Relaxed structures: amorphous Zn37In34Ga29 oxide

A learned potential made each cell by melting and quenching, and DFT then relaxed it at 0 K.

A cell of the glass, with its volume free (Ga13In15O58Zn16), relaxed in r2SCAN+rVV10:
102
Lattice="10.8757 0 0 0 10.8757 0 0 0 10.8757" pbc="T T T"
O 3.085 9.238 0.12
In 8.027 7.406 0.34
O 6.345 8.809 0.294
Ga 5.678 2.136 0.432
O 3.99 6.628 0.395
O 3.988 1.373 0.545
O 9.942 1.512 0.451
Ga 10.041 10.548 0.534
Zn 5.604 5.467 0.882
Zn 4.719 8.528 1.196
Ga 7.13 10.383 1.165
O 5.144 3.587 1.506
O 0.781 10.606 1.499
O 6.835 1.322 1.605
O 10.487 4.214 1.625
O 8.816 9.578 1.562
O 1.653 2.275 1.792
In 1.671 8.849 1.831
Ga 3.489 2.626 2.056
O 1.385 6.851 2.2
O 8.129 6.825 2.378
In 3.42 6.356 2.535
Zn 9.259 5.312 2.614
O 5.513 6.37 2.619
O 6.083 9.759 2.724
O 3.544 8.709 2.753
Ga 0.814 1.015 2.929
Ga 0.915 4.045 2.898
O 2.815 4.237 2.896
In 6.274 2.484 3.332
O 4.361 1.63 3.37
O 7.984 3.864 3.392
O 9.97 0.652 3.492
Zn 9.527 9.662 3.477
In 6.902 8.091 3.647
In 4.213 10.445 3.727
Zn 6.627 5.313 3.876
O 0.482 8.778 3.865
O 2.124 0.263 4.054
O 10.768 5.317 4.063
Ga 1.02 6.878 4.14
O 0.552 2.665 4.179
In 9.241 2.384 4.373
O 2.818 6.307 4.545
O 7.42 1.32 4.669
O 5.545 3.955 4.802
Zn 3.644 4.577 4.828
O 8.482 8.81 4.794
O 6.515 6.772 5.197
Ga 1.258 9.882 5.182
O 5.24 10.156 5.511
O 2.71 8.877 5.733
In 1.607 1.982 5.927
Ga 6.615 0.399 5.991
O 0.56 6.966 5.977
Zn 10.413 5.157 6.086
Zn 9.357 7.839 6.146
O 8.866 3.447 6.191
O 3.036 3.507 6.278
Zn 6.895 3.638 6.281
O 0.57 0.241 6.377
In 5.371 6.605 6.843
O 3.233 0.967 6.908
Ga 2.063 7.492 6.915
O 5.992 1.979 7.012
O 0.533 3.629 7.09
In 3.965 9.899 7.209
Ga 4.217 2.449 7.312
O 3.386 6.176 7.307
O 9.337 6.261 7.364
O 10.285 9.016 7.408
O 7.14 10.428 7.521
O 6.493 5.024 7.602
Ga 9.783 3.015 7.797
In 2.195 4.565 8.22
O 4.948 8.12 8.21
O 2.301 8.959 8.241
Zn 0.874 10.396 8.257
O 9.582 1.341 8.461
In 8.933 10.193 8.54
Zn 8.113 5.555 8.706
Zn 6.389 0.943 8.802
O 4.025 3.543 8.806
O 1.404 6.573 8.773
In 10.368 7.543 8.925
O 4.796 10.697 9.086
O 8.131 8.173 9.185
Zn 6.346 9.031 9.181
O 9.177 3.939 9.301
Zn 5.728 4.335 9.259
O 1.851 0.746 9.472
In 3.188 7.559 9.579
O 6.6 2.632 9.825
O 10.559 9.635 9.903
O 1.263 3.958 9.984
Ga 3.361 0.057 10.237
O 7.687 0.105 10.225
Zn 8.546 2.124 10.152
O 6.83 5.68 10.324
Zn 10.543 4.817 10.645
In 0.932 2.097 10.687
O 9.85 6.571 10.663

A cell of the glass, with its volume free (Ga12In14O55Zn16), relaxed in r2SCAN+rVV10:
97
Lattice="10.6765 0 0 0 10.6765 0 0 0 10.6765" pbc="T T T"
O 5.354 10.512 0.111
O 4.546 4.503 0.437
In 10.392 6.884 0.408
O 0.827 8.655 0.43
Zn 2.709 5.119 0.475
Ga 8.61 3.877 0.801
O 8.545 8.153 0.811
O 1.803 0.786 0.989
O 1.442 3.768 1.029
Zn 7.189 6.726 1.071
O 9.025 0.256 1.204
In 2.792 8.313 1.451
O 5.53 7.574 1.65
In 0.286 10.284 1.788
In 5.26 0.702 1.949
O 7.485 5.044 1.916
Zn 5.658 4.271 1.954
O 2.486 6.341 2.023
Ga 8.244 9.485 2.213
O 9.487 3.338 2.348
In 1.908 2.361 2.386
Zn 0.348 4.579 2.426
O 10.312 6.37 2.58
O 4.078 9.571 2.69
O 6.121 2.481 2.796
O 6.665 10.126 2.903
O 1.488 8.99 3.016
O 3.679 1.592 3.212
Ga 5.708 8.515 3.235
Zn 7.945 2.712 3.368
Ga 3.079 5.499 3.535
O 7.66 7.814 3.49
O 0.842 1.005 3.584
O 4.744 4.835 3.55
In 8.53 5.947 3.648
O 9.572 9.801 3.563
O 1.768 4.139 3.84
Zn 0.753 7.498 3.966
In 2.661 10.56 4
Zn 4.64 2.938 4.242
Ga 10.027 0.69 4.648
O 8.419 1.563 4.835
O 7.94 4.405 4.854
O 2.393 6.61 4.866
O 5.237 7.959 4.931
Zn 8.762 8.64 4.962
O 10.007 7.154 5.337
Zn 1.134 4.472 5.646
Ga 3.527 7.826 5.625
O 2.597 9.399 5.616
O 10.616 2.955 5.811
O 4.562 3.765 5.947
Zn 6.971 0.818 6.077
Ga 8.874 3.334 6.191
O 10.576 0.214 6.337
O 2.904 1.515 6.251
In 6.274 4.754 6.266
O 7.899 9.649 6.294
O 7.182 2.708 6.772
Zn 1.064 1.664 6.906
O 7.076 6.529 6.915
In 6.2 8.455 6.892
O 5.433 10.535 6.898
Ga 10.553 7.023 7.146
O 1.022 5.516 7.229
In 3.366 10.38 7.271
O 4.075 7.984 7.406
Zn 9.149 10.54 7.539
In 3.674 3.029 7.672
O 9.135 4.517 7.683
O 1.167 8.158 7.822
O 1.715 2.906 8.409
O 3.863 5.12 8.419
Ga 7.992 5.848 8.541
In 2.587 6.778 8.506
O 7.815 0.974 8.643
O 6.605 4.478 8.553
O 9.295 7.226 8.562
Ga 6.93 2.664 8.736
O 2.166 0.124 8.838
O 5.137 2.106 8.816
Zn 5.88 0.264 8.942
O 6.687 9.054 8.893
In 0.157 4.25 8.977
Zn 0.924 9.424 9.26
O 9.783 10.177 9.333
Ga 5.259 5.21 9.607
Zn 8.478 8.764 9.559
Zn 1.469 1.61 9.941
O 10.289 2.373 9.939
O 6.533 6.569 9.884
O 1.25 5.852 9.977
Ga 8.95 1.128 10.2
O 3.475 7.76 10.226
O 9.226 5.228 10.359
In 5.395 8.441 10.396
O 7.616 2.623 10.584

A cell of the glass, with its volume free (Ga13In15O58Zn16), relaxed in r2SCAN+rVV10:
102
Lattice="10.9948 0 0 0 10.9948 0 0 0 10.9948" pbc="T T T"
Ga 8.296 10.256 0.043
O 2.765 0.213 0.381
O 7.441 0.805 0.563
O 10.539 5.661 0.654
In 6.603 8.042 0.7
O 0.329 8.459 0.685
O 2.405 5.742 0.956
O 3.832 2.849 1.081
O 5.001 9.351 1.188
Zn 1.424 9.909 1.166
In 8.644 5.368 1.273
O 0.542 0.684 1.518
O 7.638 3.562 1.524
Ga 2.376 1.595 1.619
Ga 5.686 3.259 1.59
Zn 0.804 6.811 1.582
O 1.333 3.252 1.717
O 7.954 9.407 1.658
O 7.144 6.569 2.003
Ga 2.922 4.395 2.151
O 4.801 4.669 2.512
In 7.218 0.124 2.686
O 2.47 9.329 2.728
O 6.164 2.017 2.926
Ga 4.284 9.296 2.909
Ga 10.823 0.812 3.249
O 9.034 1.227 3.166
Zn 0.261 3.75 3.304
O 9.533 4.646 3.346
O 2.89 1.402 3.384
Zn 8.222 3.013 3.394
In 5.802 6.125 3.549
O 0.688 6.987 3.504
O 2.014 4.564 3.812
O 5.304 10.521 3.821
O 4.702 7.797 3.886
Ga 1.213 8.749 3.923
O 10.949 10.081 3.962
In 4.77 1.49 4.373
O 0.288 2.144 4.465
O 7.754 10.481 4.67
Ga 1.87 6.108 4.848
Zn 9.317 9.479 4.82
O 7.247 5.865 4.947
In 9.575 5.908 5.001
Zn 2.114 2.436 5.055
O 7.895 2.723 5.31
Zn 8.718 1.064 5.444
O 3.938 2.915 5.515
O 1.928 8.09 5.493
O 9.622 7.858 5.642
O 3.577 5.942 5.678
Zn 6.195 9.961 5.697
Zn 3.908 7.8 5.76
O 0.468 5.862 6.122
Zn 7.423 4.274 6.237
O 5.53 0.728 6.439
Zn 7.465 7.038 6.581
O 2.066 0.832 6.726
Zn 0.303 7.913 6.742
O 4.608 9.195 6.746
O 9.715 10.843 6.667
In 4.051 4.398 6.96
O 8.732 5.497 6.988
O 2.028 3.817 7.137
O 7.318 8.947 7.096
Ga 0.444 0.106 7.324
O 6.038 3.937 7.54
In 3.79 10.969 7.51
O 5.887 6.611 7.691
Ga 0.968 5.144 7.779
O 0.939 9.436 7.895
In 6.14 1.924 8.005
In 8.965 9.452 8.233
Zn 1.943 2.271 8.274
O 10.032 7.67 8.52
In 5.746 8.501 8.542
O 0.185 1.384 8.663
O 4.119 1.92 8.659
Zn 9.72 2.691 8.7
O 10.632 4.409 8.836
Zn 9.276 5.907 8.84
O 1.624 6.474 8.885
O 7.93 2.054 8.961
O 4.847 10.283 9.229
O 4.056 4.761 9.266
In 6.16 5.252 9.327
In 0.711 8.313 9.67
O 7.432 9.006 9.904
O 9.802 10.378 9.997
O 2.029 2.942 10.08
Ga 3.916 3.061 10.164
O 8 5.489 10.201
In 3.283 6.511 10.227
O 5.332 7.08 10.316
O 2.784 8.553 10.274
O 5.938 3.259 10.617
Zn 10.79 0.951 10.655
O 9.77 2.649 10.823
Ga 3.92 9.933 10.775
Ga 7.839 2.479 10.87
In 0.486 4.023 10.885

A cell of the glass, with its volume free (Ga13In15O58Zn16), relaxed in r2SCAN+rVV10:
102
Lattice="10.8393 0 0 0 10.8393 0 0 0 10.8393" pbc="T T T"
Zn 0.756 3.406 0.094
In 7.832 3.668 0.199
Zn 9.387 1.027 0.442
Ga 2.039 6.494 0.397
O 5.659 9.807 0.402
In 2.517 0.867 0.543
O 6.666 6.802 0.452
O 2.033 4.74 0.732
In 7.412 8.72 0.683
In 10.736 8.734 0.766
Zn 3.864 8.946 1.075
In 6.382 0.837 1.313
O 4.349 1.459 1.423
O 9.156 7.448 1.382
O 8.126 10.407 1.542
O 1.322 7.407 1.835
O 1.657 2.381 1.851
O 8.922 4.681 1.852
O 7.078 2.656 2.028
Zn 5.614 6.463 2.136
O 2.626 10.381 2.227
O 9.797 1.531 2.321
In 2.847 4.004 2.508
O 4.527 8.011 2.568
O 4.65 4.936 2.764
Ga 8.714 6.286 2.769
O 10.739 9.472 2.752
Zn 9.247 10.576 3.099
Ga 3.937 0.715 3.156
Zn 5.78 3.484 3.157
O 5.718 0.069 3.332
Zn 0.632 1.718 3.291
In 8.811 3.083 3.264
O 7.068 6.655 3.47
Ga 0.873 6.827 3.531
Ga 1.501 9.788 3.64
O 1.532 5.107 3.828
O 3.829 2.481 3.878
O 9.962 6.523 4.117
In 4.616 8.778 4.412
O 7.247 3.587 4.486
O 10.552 2.905 4.63
O 1.668 8.155 4.596
O 3.276 10.391 4.639
O 8.436 0.43 4.697
O 0.741 0.341 4.787
Ga 6.634 0.365 4.92
Zn 6.321 5.802 5.011
Ga 0.809 4.253 5.33
Ga 4.062 2.868 5.669
O 4.951 7.194 5.77
O 5.164 4.346 5.941
O 5.861 9.765 5.851
In 9.915 1.14 6.005
O 5.887 1.731 5.95
Zn 9.27 6.413 5.99
Zn 2.198 0.242 6.151
O 2.473 4.022 6.191
Ga 7.011 3.432 6.36
O 7.69 5.326 6.375
Zn 1.032 8.379 6.391
O 10.566 4.946 6.66
O 3.346 1.594 6.847
O 8.581 2.416 7.03
In 3.924 5.654 7.074
O 10.263 7.675 7.146
Zn 4.965 0.449 7.193
Ga 5.779 8.253 7.169
O 0.428 1.959 7.444
O 7.574 7.912 7.386
O 2.332 6.992 7.497
O 1.648 9.844 7.604
O 9.567 10.626 7.718
In 2.193 3 8.133
Zn 7.268 5.963 8.137
O 4.534 9.342 8.1
O 6.647 3.303 8.219
In 9.832 3.564 8.298
In 0.46 6.284 8.282
O 5.417 6.594 8.328
Ga 8.424 9.283 8.273
Zn 7.501 1.45 8.525
O 6.875 10.437 8.555
O 3.792 4.197 8.675
In 0.456 0.296 8.826
In 2.775 8.483 8.953
O 0.807 4.425 9.07
O 4.794 1.329 9.163
Ga 5.185 3.156 9.308
O 8.629 5.174 9.317
Ga 5.157 10.399 9.58
O 1.686 1.841 9.802
O 8.855 8.536 9.934
O 0.946 7.506 10.017
Zn 5.169 6.029 10.213
O 3.212 10 10.332
O 9.807 2.842 10.367
O 7.557 1.571 10.482
Zn 8.706 6.569 10.542
O 3.629 7.225 10.616
O 5.803 4.218 10.693
O 0.101 10.648 10.807

A cell of the glass, with its volume free (Ga12In14O55Zn16), relaxed in r2SCAN+rVV10:
97
Lattice="10.6508 0 0 0 10.6508 0 0 0 10.6508" pbc="T T T"
In 8.426 1.452 0.034
Zn 10.275 6.779 0.132
Zn 2.604 9.751 0.281
O 3.381 7.981 0.922
O 8.846 5.677 0.983
O 0.75 8.218 1.021
O 6.093 5.391 1.116
O 1.065 5.518 1.071
Zn 9.868 9.234 1.338
In 6.839 9.505 1.305
O 9.402 2.566 1.507
O 5.007 2.238 1.714
Zn 10.066 4.337 1.701
In 4.43 4.303 1.826
Ga 1.972 7.089 1.88
O 3.082 10.535 2.032
O 7.501 0.575 2.208
O 2.592 3.065 2.199
O 8.367 8.261 2.243
In 7.355 6.481 2.353
O 5.775 8.21 2.729
Ga 3.283 1.527 2.939
O 3.047 5.751 2.867
Zn 3.962 8.86 2.863
O 10.18 10.286 2.951
Zn 1.389 10.07 3.139
Zn 6.177 1.506 3.244
In 9.155 1.5 3.286
Ga 1.904 4.316 3.34
O 2.148 8.265 3.447
O 0.092 4.365 3.564
O 5.111 4.34 3.96
Zn 9.201 8.833 3.995
O 7.532 2.528 4.132
O 7.894 5.457 4.064
O 2.072 0.833 4.336
O 4.583 1.463 4.322
O 10.44 7.418 4.366
Zn 4.275 5.998 4.501
Zn 6.201 8.69 4.596
Ga 6.835 4.088 4.696
O 7.762 9.692 4.935
O 2.391 3.59 4.994
In 9.803 5.536 5.031
O 4.361 9.331 4.98
O 10.166 1.604 5.05
Ga 1.427 7.792 5.197
Ga 3.267 0.044 5.544
Ga 0.847 2.736 5.604
O 5.684 6.983 5.564
O 2.899 6.662 5.672
In 4.29 2.943 5.858
Zn 0.226 0.133 6.166
O 1.776 9.425 6.196
Zn 4.18 7.983 6.443
O 6.228 3.8 6.457
O 0.156 4.223 6.532
O 8.704 6.058 6.66
Ga 7.847 10.076 6.734
O 0.713 6.923 6.882
O 3.78 1.095 6.988
Zn 1.987 5.345 6.96
O 0.98 1.704 7.173
In 6.814 6.534 7.245
O 9.584 9.875 7.206
O 3.424 4.107 7.392
O 6.727 0.707 7.458
O 6.912 8.7 7.67
Zn 6.871 2.572 7.886
Ga 9.867 6.491 8.053
In 1.71 8.276 8.258
O 3.971 8.585 8.251
In 10.389 3.15 8.506
In 2.399 1.351 8.64
In 5.46 10.104 8.679
O 5.605 5.776 8.813
Ga 4.38 4.36 8.897
O 2.496 6.419 8.989
O 8.122 6.563 9.058
O 10.359 7.962 9.146
Zn 10.181 10.086 9.076
O 8.185 3.286 9.202
O 10.6 5.173 9.22
O 5.461 2.958 9.344
O 1.551 10.1 9.318
O 9.998 1.328 9.396
Zn 7.883 8.416 9.44
O 1.695 3.156 9.493
O 3.903 0.498 9.887
Ga 1.774 4.952 10.048
In 4.389 7.124 9.971
In 7.416 4.961 10.166
O 6.532 0.569 10.35
O 5.998 8.534 10.288
O 8.72 9.793 10.55
Ga 5.107 1.686 10.638
O 3.672 4.867 10.569

A cell of the glass, with its volume free (Ga13In15O58Zn16), relaxed in r2SCAN+rVV10:
102
Lattice="10.7859 0 0 0 10.7859 0 0 0 10.7859" pbc="T T T"
O 5.903 1.193 0.024
O 6.849 9.366 0.182
In 2.033 0.29 0.486
Zn 5.226 5.513 0.619
In 5.008 10.219 0.788
O 8.441 1.714 0.929
O 0.876 9.273 0.866
O 0.238 1.423 0.978
O 9.145 7.989 0.994
O 3.634 6.46 1.295
Zn 2.466 8.121 1.269
Ga 6.724 2.157 1.41
O 9.246 5.208 1.377
Zn 2.295 5.077 1.591
O 6.77 6.443 1.713
Ga 10.429 6.648 1.673
O 5.918 3.779 1.79
O 3.529 0.542 1.954
In 7.405 8.471 2.159
Zn 10.424 9.432 2.233
Ga 9.679 1.545 2.448
O 5.394 8.965 2.54
In 7.632 4.782 2.697
O 1.066 6.052 2.687
O 5.964 1.109 2.794
O 2.605 3.609 2.771
In 4.198 2.382 3.039
Zn 4.388 7.138 2.968
O 9.276 10.585 3.147
O 2.866 8.548 3.151
O 8.36 2.747 3.37
O 10.195 7.797 3.391
O 0.281 1.924 3.726
In 4.153 10.195 3.751
Ga 1.137 3.552 3.9
O 10.371 4.568 4.23
O 7.655 8.522 4.226
Ga 0.07 6.369 4.422
O 5.255 6.35 4.478
O 3.278 1.124 4.645
In 6.861 1.457 4.65
O 5.362 3.057 4.791
O 7.597 4.932 4.762
Zn 1.337 0.78 4.877
Zn 2.243 8.374 4.972
In 9.469 9.163 5.005
Ga 8.942 3.604 5.074
In 5.998 8.138 5.341
O 0.808 9.668 5.346
O 5.891 10.566 5.411
Ga 5.819 4.796 5.467
O 1.884 3.658 5.606
O 1.529 6.709 5.557
O 4.04 8.922 5.599
O 8.449 1.895 5.88
O 9.685 7.111 5.958
Zn 3.692 2.8 6.072
O 4.259 4.745 6.61
Zn 2.495 5.403 6.559
Ga 4.511 10.436 6.743
O 0.998 1.214 6.789
O 9.428 4.203 6.782
O 9.494 10.157 6.916
Zn 0.388 7.056 7.23
O 6.544 7.349 7.162
In 0.481 3.319 7.26
O 6.765 4.645 7.304
In 8.374 6.092 7.283
Ga 0.696 10.145 7.264
O 4.305 1.457 7.355
Ga 8.811 0.961 7.486
O 2.744 10.174 7.55
O 0.908 5.378 8.065
Ga 2.484 1.17 8.246
O 2.326 3.067 8.202
Zn 8.024 3.388 8.3
In 5.133 5.636 8.318
O 0.773 8.566 8.293
O 5.303 9.893 8.418
O 7.342 1.508 8.504
O 3.407 6.903 8.497
O 9.86 2.232 8.584
Zn 3.299 8.801 8.815
Zn 5.413 1.286 8.927
O 8.66 7.582 8.977
In 6.726 8.498 8.967
O 1.071 0.369 9.315
O 8.82 4.853 9.34
Zn 2.047 6.185 9.587
O 9.305 10.478 9.713
Ga 3.059 3.357 9.872
O 4.592 4.332 9.921
Zn 10.643 4.851 9.932
O 6.136 6.629 9.878
O 3.345 1.522 10.035
In 10.306 8.645 9.965
Ga 10.339 1.202 10.061
Zn 7.674 0.353 10.385
O 1.699 4.387 10.633
O 0.421 6.724 10.65
In 8.069 6.284 10.677
O 3.358 9.322 10.699
